Relaxed structures from a DFT study of (CH3)3CN adsorbed on Si-terminated tetragonal MoSi2(112) precovered with 7.3 N per nm²

They can include metastable forms and reference structures, such as a clean host or a free molecule. Learned potentials proposed many of the starting structures, and made any amorphous part.

A slab (C4H9Mo24N10Si60), relaxed in rev-vdW-DF2 with the first 48 atoms held:
107
Lattice="12.8556 0 0 -3.222 9.6417 0 0 0 27.5" pbc="T T F"
Si 3.178 3.18 6
Si 9.606 3.18 6
Si -0.039 6.394 6
Si 6.389 6.394 6
Si 3.172 9.608 6
Si 9.6 9.608 6
Si 5.609 2.397 6.673
Si 12.036 2.397 6.673
Si 2.392 5.611 6.673
Si 8.82 5.611 6.673
Si -0.825 8.825 6.673
Si 5.603 8.825 6.673
Mo 1.581 1.583 7.321
Mo 8.009 1.583 7.321
Mo 4.793 4.797 7.321
Mo 11.22 4.797 7.321
Mo 1.576 8.011 7.321
Mo 8.004 8.011 7.321
Si 3.982 0.769 7.968
Si 10.41 0.769 7.968
Si 0.765 3.983 7.968
Si 7.193 3.983 7.968
Si 3.977 7.197 7.968
Si 10.404 7.197 7.968
Si 3.196 3.199 8.641
Si 9.624 3.199 8.641
Si -0.02 6.413 8.641
Si 6.407 6.413 8.641
Si 3.191 9.627 8.641
Si 9.619 9.627 8.641
Mo 5.597 2.385 9.289
Mo 12.024 2.385 9.289
Mo 2.38 5.599 9.289
Mo 8.808 5.599 9.289
Mo -0.836 8.813 9.289
Mo 5.591 8.813 9.289
Si 1.57 1.571 9.937
Si 7.997 1.571 9.937
Si 4.781 4.785 9.937
Si 11.209 4.785 9.937
Si 1.564 7.999 9.937
Si 7.992 7.999 9.937
Si 4 0.787 10.609
Si 10.428 0.787 10.609
Si 0.784 4.001 10.609
Si 7.212 4.001 10.609
Si 3.995 7.215 10.609
Si 10.423 7.215 10.609
Mo 3.191 3.178 11.176
Mo 6.405 6.406 11.199
Mo -0.013 6.413 11.319
Mo 3.188 9.641 11.348
Mo 9.627 9.622 11.263
Mo 9.591 3.207 11.374
Si 12.035 2.394 11.92
Si 8.764 5.623 11.916
Si -0.825 8.804 11.873
Si 5.597 8.786 11.944
Si 5.522 2.395 11.967
Si 2.443 5.555 11.951
Si 1.664 1.623 12.414
Si 4.813 4.876 12.374
Si 8.025 8.051 12.442
Si 8.083 1.645 12.738
Si -1.583 4.856 12.674
Si 1.664 8.033 12.657
Mo 0.78 3.916 13.112
Mo 3.941 0.723 13.202
Mo 10.519 0.767 13.218
Mo 4.044 7.244 13.223
Mo 10.402 7.268 13.218
Mo 7.034 4.02 13.261
Si 9.497 9.487 13.831
Si 6.618 0.132 14.011
Si 9.563 3.437 14.035
Si 0.357 6.222 14.025
Si -0.718 8.789 14.392
Si 2.235 2.24 14.624
Si -0.567 2.452 14.602
Si 5.187 2.667 14.572
Si 5.892 5.737 14.568
Si 8.613 6.307 14.67
Si 6.221 8.654 14.66
N 8.555 4.585 14.835
N -0.837 7.145 14.833
N 4.479 8.661 14.773
N 5.423 0.989 14.899
N 10.59 2.371 14.894
N 1.475 5.273 14.906
Si 3.087 4.909 15.033
N 6.982 7.03 15.039
N 4.319 6.013 15.135
N 3.566 3.273 15.253
N 0.766 1.814 15.64
H 9.25 9.206 16.748
H 11.429 0.993 17.016
H -1.131 9.359 16.955
C 0.72 1.42 17.079
H 2.907 1.287 17.227
C 12.368 0.503 17.317
C 2.01 0.692 17.465
H -0.344 3.246 17.627
H 1.43 3.378 17.736
C 0.575 2.708 17.907
H 12.299 0.244 18.384
H 2.018 0.491 18.547
H 0.525 2.471 18.981

A slab (C4H9Mo24N10Si60), relaxed in rev-vdW-DF2 with the first 48 atoms held:
107
Lattice="12.8556 0 0 -3.222 9.6417 0 0 0 27.5" pbc="T T F"
Si 3.178 3.18 6
Si 9.606 3.18 6
Si -0.039 6.394 6
Si 6.389 6.394 6
Si 3.172 9.608 6
Si 9.6 9.608 6
Si 5.609 2.397 6.673
Si 12.036 2.397 6.673
Si 2.392 5.611 6.673
Si 8.82 5.611 6.673
Si -0.825 8.825 6.673
Si 5.603 8.825 6.673
Mo 1.581 1.583 7.321
Mo 8.009 1.583 7.321
Mo 4.793 4.797 7.321
Mo 11.22 4.797 7.321
Mo 1.576 8.011 7.321
Mo 8.004 8.011 7.321
Si 3.982 0.769 7.968
Si 10.41 0.769 7.968
Si 0.765 3.983 7.968
Si 7.193 3.983 7.968
Si 3.977 7.197 7.968
Si 10.404 7.197 7.968
Si 3.196 3.199 8.641
Si 9.624 3.199 8.641
Si -0.02 6.413 8.641
Si 6.407 6.413 8.641
Si 3.191 9.627 8.641
Si 9.619 9.627 8.641
Mo 5.597 2.385 9.289
Mo 12.024 2.385 9.289
Mo 2.38 5.599 9.289
Mo 8.808 5.599 9.289
Mo -0.836 8.813 9.289
Mo 5.591 8.813 9.289
Si 1.57 1.571 9.937
Si 7.997 1.571 9.937
Si 4.781 4.785 9.937
Si 11.209 4.785 9.937
Si 1.564 7.999 9.937
Si 7.992 7.999 9.937
Si 4 0.787 10.609
Si 10.428 0.787 10.609
Si 0.784 4.001 10.609
Si 7.212 4.001 10.609
Si 3.995 7.215 10.609
Si 10.423 7.215 10.609
Mo 6.416 6.408 11.21
Mo 9.625 9.62 11.203
Mo 3.197 3.203 11.304
Mo -0.037 6.38 11.279
Mo 3.179 9.634 11.305
Mo 9.605 3.208 11.362
Si 5.63 2.366 11.924
Si 2.352 5.614 11.896
Si 8.777 5.657 11.898
Si 5.604 8.764 11.947
Si 12.029 2.348 11.978
Si -0.869 8.825 11.954
Si 4.888 4.816 12.328
Si 1.656 1.571 12.489
Si 8.094 8.114 12.482
Si 1.61 8.021 12.607
Si 8.072 1.587 12.71
Si -1.556 4.842 12.699
Mo 3.959 7.194 13.145
Mo 4.064 0.785 13.159
Mo 10.433 0.753 13.21
Mo 7.105 3.99 13.232
Mo 0.831 3.902 13.285
Mo -2.401 7.257 13.274
Si 0.324 6.215 13.858
Si 3.209 9.601 13.897
Si 9.526 3.657 13.976
Si 3.191 4.103 13.968
Si 5.823 5.74 14.398
Si 5.55 2.397 14.483
Si 5.975 8.58 14.527
N 4.102 5.501 14.56
N 12 0.618 14.674
Si 12.048 2.325 14.672
Si 8.514 6.458 14.714
Si -0.284 8.867 14.659
Si -2.835 9.183 14.672
N 3.709 2.52 14.813
N 8.479 4.747 14.786
N 4.259 8.593 14.843
Si 2.033 1.871 14.889
N 10.37 2.507 14.856
N -0.644 7.212 14.866
N 6.825 7.033 15.07
N 1.777 0.241 15.531
N 0.685 2.913 15.505
H -0.743 5.163 16.272
H 1.85 5.321 16.295
C 0.657 3.585 16.872
H 11.329 3.717 16.983
H 2.811 3.967 16.96
C -0.644 4.374 17.032
C 1.857 4.512 17.041
H -0.128 1.754 17.776
H 1.647 1.881 17.838
C 0.71 2.454 17.911
H -0.646 4.865 18.017
H 1.825 4.976 18.038
H 0.645 2.879 18.923

A slab (C4H9Mo24N10Si60), relaxed in rev-vdW-DF2 with the first 48 atoms held:
107
Lattice="12.8556 0 0 -3.222 9.6417 0 0 0 27.5" pbc="T T F"
Si 3.178 3.18 6
Si 9.606 3.18 6
Si -0.039 6.394 6
Si 6.389 6.394 6
Si 3.172 9.608 6
Si 9.6 9.608 6
Si 5.609 2.397 6.673
Si 12.036 2.397 6.673
Si 2.392 5.611 6.673
Si 8.82 5.611 6.673
Si -0.825 8.825 6.673
Si 5.603 8.825 6.673
Mo 1.581 1.583 7.321
Mo 8.009 1.583 7.321
Mo 4.793 4.797 7.321
Mo 11.22 4.797 7.321
Mo 1.576 8.011 7.321
Mo 8.004 8.011 7.321
Si 3.982 0.769 7.968
Si 10.41 0.769 7.968
Si 0.765 3.983 7.968
Si 7.193 3.983 7.968
Si 3.977 7.197 7.968
Si 10.404 7.197 7.968
Si 3.196 3.199 8.641
Si 9.624 3.199 8.641
Si -0.02 6.413 8.641
Si 6.407 6.413 8.641
Si 3.191 9.627 8.641
Si 9.619 9.627 8.641
Mo 5.597 2.385 9.289
Mo 12.024 2.385 9.289
Mo 2.38 5.599 9.289
Mo 8.808 5.599 9.289
Mo -0.836 8.813 9.289
Mo 5.591 8.813 9.289
Si 1.57 1.571 9.937
Si 7.997 1.571 9.937
Si 4.781 4.785 9.937
Si 11.209 4.785 9.937
Si 1.564 7.999 9.937
Si 7.992 7.999 9.937
Si 4 0.787 10.609
Si 10.428 0.787 10.609
Si 0.784 4.001 10.609
Si 7.212 4.001 10.609
Si 3.995 7.215 10.609
Si 10.423 7.215 10.609
Mo 3.189 3.182 11.242
Mo 9.597 9.607 11.171
Mo 9.627 3.2 11.349
Mo 0.001 6.395 11.336
Mo 6.408 6.418 11.251
Mo 6.396 0 11.357
Si 5.587 2.428 11.898
Si 12.037 2.354 11.886
Si 2.418 5.58 11.909
Si 8.821 5.626 11.939
Si -0.87 8.786 11.92
Si 5.596 8.836 11.907
Si 1.584 1.557 12.355
Si 4.841 4.851 12.48
Si 8.07 8.103 12.536
Si 8.072 1.657 12.717
Si -1.583 4.884 12.666
Si 1.654 8.071 12.701
Mo 3.881 0.821 13.211
Mo 0.821 3.92 13.199
Mo 7.17 4.069 13.188
Mo 4.037 7.172 13.164
Mo 10.448 7.175 13.239
Mo 10.411 0.761 13.252
Si 6.385 6.428 13.776
Si 6.353 0.27 14.012
Si 9.926 3.212 13.993
Si 0.208 6.579 13.989
Si 2.795 2.819 14.067
Si 8.645 5.802 14.523
Si 5.77 8.686 14.512
Si -0.102 2.009 14.578
Si 2.934 5.453 14.626
Si -1.13 9.317 14.616
Si 5.411 3.135 14.705
N 5.345 1.41 14.819
N 11.062 2.192 14.784
N 1.196 5.421 14.81
N -0.949 7.592 14.767
N 4.097 8.783 14.85
N 8.802 4.143 14.878
Si 8.645 8.797 14.911
N 0.409 0.311 15.003
N 3.79 3.881 15.048
N 9.243 7.221 15.226
N 7.042 9.104 15.673
H 9.3 1.885 16.665
H 7.991 0.665 16.754
C 6.77 9.501 17.106
C 8.952 0.982 17.185
H 11.673 1.233 17.32
H 5.301 7.899 17.324
H 6.979 7.418 17.731
H 8.852 9.166 17.695
C 11.297 0.304 17.77
C 6.24 8.232 17.793
H 8.779 1.239 18.241
H 11.117 0.492 18.838
H 6.036 8.438 18.855

A slab (C4H9Mo24N10Si60), relaxed in rev-vdW-DF2 with the first 48 atoms held:
107
Lattice="12.8556 0 0 -3.222 9.6417 0 0 0 27.5" pbc="T T F"
Si 3.178 3.18 6
Si 9.606 3.18 6
Si -0.039 6.394 6
Si 6.389 6.394 6
Si 3.172 9.608 6
Si 9.6 9.608 6
Si 5.609 2.397 6.673
Si 12.036 2.397 6.673
Si 2.392 5.611 6.673
Si 8.82 5.611 6.673
Si -0.825 8.825 6.673
Si 5.603 8.825 6.673
Mo 1.581 1.583 7.321
Mo 8.009 1.583 7.321
Mo 4.793 4.797 7.321
Mo 11.22 4.797 7.321
Mo 1.576 8.011 7.321
Mo 8.004 8.011 7.321
Si 3.982 0.769 7.968
Si 10.41 0.769 7.968
Si 0.765 3.983 7.968
Si 7.193 3.983 7.968
Si 3.977 7.197 7.968
Si 10.404 7.197 7.968
Si 3.196 3.199 8.641
Si 9.624 3.199 8.641
Si -0.02 6.413 8.641
Si 6.407 6.413 8.641
Si 3.191 9.627 8.641
Si 9.619 9.627 8.641
Mo 5.597 2.385 9.289
Mo 12.024 2.385 9.289
Mo 2.38 5.599 9.289
Mo 8.808 5.599 9.289
Mo -0.836 8.813 9.289
Mo 5.591 8.813 9.289
Si 1.57 1.571 9.937
Si 7.997 1.571 9.937
Si 4.781 4.785 9.937
Si 11.209 4.785 9.937
Si 1.564 7.999 9.937
Si 7.992 7.999 9.937
Si 4 0.787 10.609
Si 10.428 0.787 10.609
Si 0.784 4.001 10.609
Si 7.212 4.001 10.609
Si 3.995 7.215 10.609
Si 10.423 7.215 10.609
Mo 6.418 6.396 11.241
Mo 9.625 9.621 11.184
Mo 3.162 3.194 11.252
Mo -0.035 6.4 11.301
Mo 3.195 9.607 11.345
Mo 9.606 3.2 11.361
Si 5.639 2.377 11.926
Si 2.33 5.648 11.884
Si 8.779 5.645 11.931
Si 5.633 8.762 11.936
Si -0.86 8.859 11.94
Si 12.035 2.341 11.952
Si 4.852 4.768 12.38
Si 1.641 1.588 12.487
Si 8.126 8.115 12.478
Si 8.071 1.606 12.734
Si 11.234 4.817 12.668
Si 1.633 8.064 12.66
Mo 4.034 0.844 13.133
Mo 10.458 0.762 13.213
Mo 0.772 3.905 13.249
Mo 7.118 3.999 13.209
Mo 4.036 7.144 13.165
Mo -2.375 7.268 13.265
Si 3.148 4.153 13.799
Si 0.107 6.144 13.847
Si 9.45 3.529 14.031
Si 3.451 9.495 14
Si 6.044 6.026 14.06
N 12.081 0.641 14.613
Si 5.496 2.465 14.634
Si 6.224 8.634 14.639
Si -0.319 8.865 14.578
Si -0.77 2.348 14.656
Si 8.669 6.348 14.682
Si -2.807 9.162 14.722
N 5.515 0.755 14.846
N 3.65 2.646 14.758
Si 2.045 1.879 14.889
N 10.402 2.436 14.861
N 8.536 4.665 14.91
N -0.632 7.222 14.927
N 4.521 8.464 14.863
N 7.075 7.094 15.02
N 1.813 0.246 15.543
N 0.722 2.933 15.496
H 1.77 5.415 16.222
H -0.799 5.114 16.294
C 0.705 3.619 16.855
H 2.833 4.134 16.879
H 11.376 3.623 17.019
C -0.636 4.33 17.049
C 1.851 4.622 16.98
H 0.061 1.757 17.802
H 1.827 1.993 17.81
C 0.858 2.508 17.905
H -0.645 4.821 18.034
H 1.814 5.098 17.971
H 0.8 2.943 18.914

A slab (C4H9Mo24N10Si60), relaxed in rev-vdW-DF2 with the first 48 atoms held:
107
Lattice="12.8556 0 0 -3.222 9.6417 0 0 0 27.5" pbc="T T F"
Si 3.178 3.18 6
Si 9.606 3.18 6
Si -0.039 6.394 6
Si 6.389 6.394 6
Si 3.172 9.608 6
Si 9.6 9.608 6
Si 5.609 2.397 6.673
Si 12.036 2.397 6.673
Si 2.392 5.611 6.673
Si 8.82 5.611 6.673
Si -0.825 8.825 6.673
Si 5.603 8.825 6.673
Mo 1.581 1.583 7.321
Mo 8.009 1.583 7.321
Mo 4.793 4.797 7.321
Mo 11.22 4.797 7.321
Mo 1.576 8.011 7.321
Mo 8.004 8.011 7.321
Si 3.982 0.769 7.968
Si 10.41 0.769 7.968
Si 0.765 3.983 7.968
Si 7.193 3.983 7.968
Si 3.977 7.197 7.968
Si 10.404 7.197 7.968
Si 3.196 3.199 8.641
Si 9.624 3.199 8.641
Si -0.02 6.413 8.641
Si 6.407 6.413 8.641
Si 3.191 9.627 8.641
Si 9.619 9.627 8.641
Mo 5.597 2.385 9.289
Mo 12.024 2.385 9.289
Mo 2.38 5.599 9.289
Mo 8.808 5.599 9.289
Mo -0.836 8.813 9.289
Mo 5.591 8.813 9.289
Si 1.57 1.571 9.937
Si 7.997 1.571 9.937
Si 4.781 4.785 9.937
Si 11.209 4.785 9.937
Si 1.564 7.999 9.937
Si 7.992 7.999 9.937
Si 4 0.787 10.609
Si 10.428 0.787 10.609
Si 0.784 4.001 10.609
Si 7.212 4.001 10.609
Si 3.995 7.215 10.609
Si 10.423 7.215 10.609
Mo 3.171 3.193 11.18
Mo 6.401 6.396 11.231
Mo -3.212 9.618 11.234
Mo -0.004 6.434 11.322
Mo 3.201 9.621 11.275
Mo 9.6 3.2 11.352
Si 12.035 2.398 11.922
Si 2.42 5.623 11.888
Si 8.782 5.595 11.945
Si -0.799 8.841 11.897
Si 5.539 2.344 11.954
Si 5.624 8.779 11.992
Si 4.779 4.831 12.376
Si 8.14 1.509 12.488
Si 1.63 1.657 12.497
Si 8.079 8.042 12.454
Si -1.601 4.814 12.649
Si 1.695 8.165 12.765
Mo 0.772 3.981 13.115
Mo 10.584 0.726 13.168
Mo 4.049 7.185 13.243
Mo 10.409 7.226 13.184
Mo 3.901 0.849 13.272
Mo 7.031 3.987 13.268
Si 9.605 9.533 13.812
Si 0.261 6.403 13.917
Si 6 6.027 14.131
N 7.872 2.075 14.206
Si 9.348 3.16 14.314
Si -0.887 8.974 14.47
Si -0.51 2.402 14.619
Si 5.072 2.961 14.552
Si 6.148 8.631 14.581
Si 6.886 0.69 14.706
Si 2.272 2.526 14.686
Si 3.018 5.38 14.692
Si 8.655 6.283 14.718
N 1.298 5.32 14.754
N -0.904 7.288 14.793
N 8.529 4.577 14.877
N 5.33 1.289 15.02
N 10.664 2.315 14.963
N 4.459 8.861 14.992
N 3.559 3.73 15.124
N 7.05 7.072 15.066
N 0.839 2.212 15.762
H -2.598 9.33 16.867
H 11.913 0.551 16.952
H 2.818 0.996 17.162
C 0.8 1.846 17.204
C 0.075 0.502 17.372
H -0.998 3.017 17.59
C 2.235 1.741 17.73
H 2.752 2.71 17.66
H 0.525 3.924 17.791
C 0.039 2.95 17.953
H -0.006 0.24 18.437
H 2.231 1.431 18.785
H 0.014 2.74 19.033

A slab (Mo24N9Si60), relaxed in rev-vdW-DF2 with the first 48 atoms held:
93
Lattice="12.8556 0 0 -3.222 9.6417 0 0 0 27.5" pbc="T T F"
Si 3.178 3.18 6
Si 9.606 3.18 6
Si -0.039 6.394 6
Si 6.389 6.394 6
Si 3.172 9.608 6
Si 9.6 9.608 6
Si 5.609 2.397 6.673
Si 12.036 2.397 6.673
Si 2.392 5.611 6.673
Si 8.82 5.611 6.673
Si -0.825 8.825 6.673
Si 5.603 8.825 6.673
Mo 1.581 1.583 7.321
Mo 8.009 1.583 7.321
Mo 4.793 4.797 7.321
Mo 11.22 4.797 7.321
Mo 1.576 8.011 7.321
Mo 8.004 8.011 7.321
Si 3.982 0.769 7.968
Si 10.41 0.769 7.968
Si 0.765 3.983 7.968
Si 7.193 3.983 7.968
Si 3.977 7.197 7.968
Si 10.404 7.197 7.968
Si 3.196 3.199 8.641
Si 9.624 3.199 8.641
Si -0.02 6.413 8.641
Si 6.407 6.413 8.641
Si 3.191 9.627 8.641
Si 9.619 9.627 8.641
Mo 5.597 2.385 9.289
Mo 12.024 2.385 9.289
Mo 2.38 5.599 9.289
Mo 8.808 5.599 9.289
Mo -0.836 8.813 9.289
Mo 5.591 8.813 9.289
Si 1.57 1.571 9.937
Si 7.997 1.571 9.937
Si 4.781 4.785 9.937
Si 11.209 4.785 9.937
Si 1.564 7.999 9.937
Si 7.992 7.999 9.937
Si 4 0.787 10.609
Si 10.428 0.787 10.609
Si 0.784 4.001 10.609
Si 7.212 4.001 10.609
Si 3.995 7.215 10.609
Si 10.423 7.215 10.609
Mo 3.163 3.195 11.238
Mo 6.401 6.396 11.22
Mo -3.212 9.613 11.245
Mo 9.601 3.209 11.336
Mo 0 6.408 11.349
Mo 3.196 9.625 11.273
Si 5.574 2.36 11.932
Si 12.008 2.416 11.903
Si 2.409 5.635 11.9
Si 8.784 5.605 11.944
Si -0.784 8.818 11.906
Si 5.628 8.777 11.963
Si 4.788 4.84 12.376
Si 8.152 1.502 12.476
Si 1.581 1.561 12.451
Si 8.079 8.041 12.459
Si 11.225 4.851 12.685
Si 1.709 8.139 12.767
Mo 10.556 0.704 13.127
Mo 3.94 0.859 13.236
Mo 0.795 3.939 13.195
Mo 7.059 4.003 13.234
Mo 4.064 7.207 13.226
Mo 10.404 7.254 13.18
Si 9.6 9.57 13.888
Si 0.227 6.378 13.958
Si 2.748 2.811 14.133
Si 6.035 6.056 14.073
N 7.839 2.073 14.177
Si 9.294 3.148 14.323
Si -0.647 2.308 14.425
Si -0.874 8.998 14.485
Si 5.232 3.009 14.611
Si 6.142 8.618 14.553
Si 6.882 0.673 14.678
Si 3.064 5.491 14.723
Si 8.665 6.267 14.703
N 1.34 5.359 14.779
N -0.905 7.314 14.818
N 10.578 2.231 14.905
N 8.533 4.569 14.911
N 5.352 1.308 15.028
N 7.065 7.075 15.049
N 4.466 8.86 14.988
N 3.745 3.88 15.117
